Relaxed point defects in RbCB4N3 (Pmma)

Each is one defect in a periodic cell, named by the atoms that it adds and removes. Nearby atoms may have rearranged, and its site needn't be the most stable one. Unless it was free, the lattice is the bulk crystal's, which may come from another functional.

One N vacancy (B32C8N23Rb8, net moment 1 μB), relaxed in r2SCAN:
71
Lattice="0 5.1241 -8.8619 0 0 17.7239 11.3054 0 0" pbc="T T T"
B 8.479 5.123 -7.637
B 8.479 3.822 -5.41
N 2.826 3.825 -4.939
N 8.479 3.822 -3.934
B 2.826 3.824 -3.463
B 8.479 2.562 -3.177
B 8.479 5.123 -3.206
N 2.826 2.562 -2.734
C 2.826 5.121 -2.716
N 8.479 2.562 -1.715
B 2.826 2.562 -1.28
B 2.826 5.114 -1.216
B 8.479 1.302 -0.98
B 8.479 3.822 -0.98
N 2.826 1.334 -0.487
N 2.826 3.79 -0.487
Rb 5.66 0.086 0.017
Rb 11.298 0.086 0.017
Rb 5.66 5.038 0.017
Rb 11.298 5.038 0.017
N 8.479 1.302 0.497
N 8.479 3.822 0.497
B 2.826 1.403 0.994
B 2.826 3.721 0.994
B 8.479 2.562 1.255
C 2.826 0.072 1.718
C 2.826 5.052 1.718
C 8.479 0 2.716
N 8.479 2.562 2.717
B 2.826 0.002 3.206
B 2.826 2.562 3.177
B 2.826 5.122 3.206
B 8.479 1.302 3.451
B 8.479 3.822 3.451
N 2.826 1.307 3.916
N 2.826 3.817 3.916
Rb 5.663 0.058 4.377
Rb 11.295 0.058 4.377
Rb 5.663 5.066 4.377
Rb 11.295 5.066 4.377
N 8.479 1.302 4.928
N 8.479 3.822 4.928
B 2.826 1.304 5.414
B 2.826 3.82 5.414
B 8.479 2.562 5.687
N 2.826 2.562 6.15
C 8.479 0 7.148
N 8.479 2.562 7.148
B 2.826 2.562 7.617
B 8.479 1.302 7.883
B 8.479 3.822 7.883
N 2.826 1.291 8.372
N 2.826 3.833 8.372
N 8.479 1.302 9.359
N 8.479 3.822 9.359
B 2.826 1.271 9.844
B 2.826 3.853 9.844
B 8.479 0.001 10.087
B 8.479 2.562 10.117
N 2.826 2.562 10.571
C 8.479 0 11.578
N 8.479 2.562 11.579
B 2.826 2.562 12.032
B 8.479 1.302 12.314
N 2.826 1.299 12.785
N 8.479 1.302 13.789
B 2.826 1.3 14.261
B 8.479 0.001 14.518
C 2.826 0.004 15.008
C 8.479 0 16.009
B 2.826 0.01 16.508
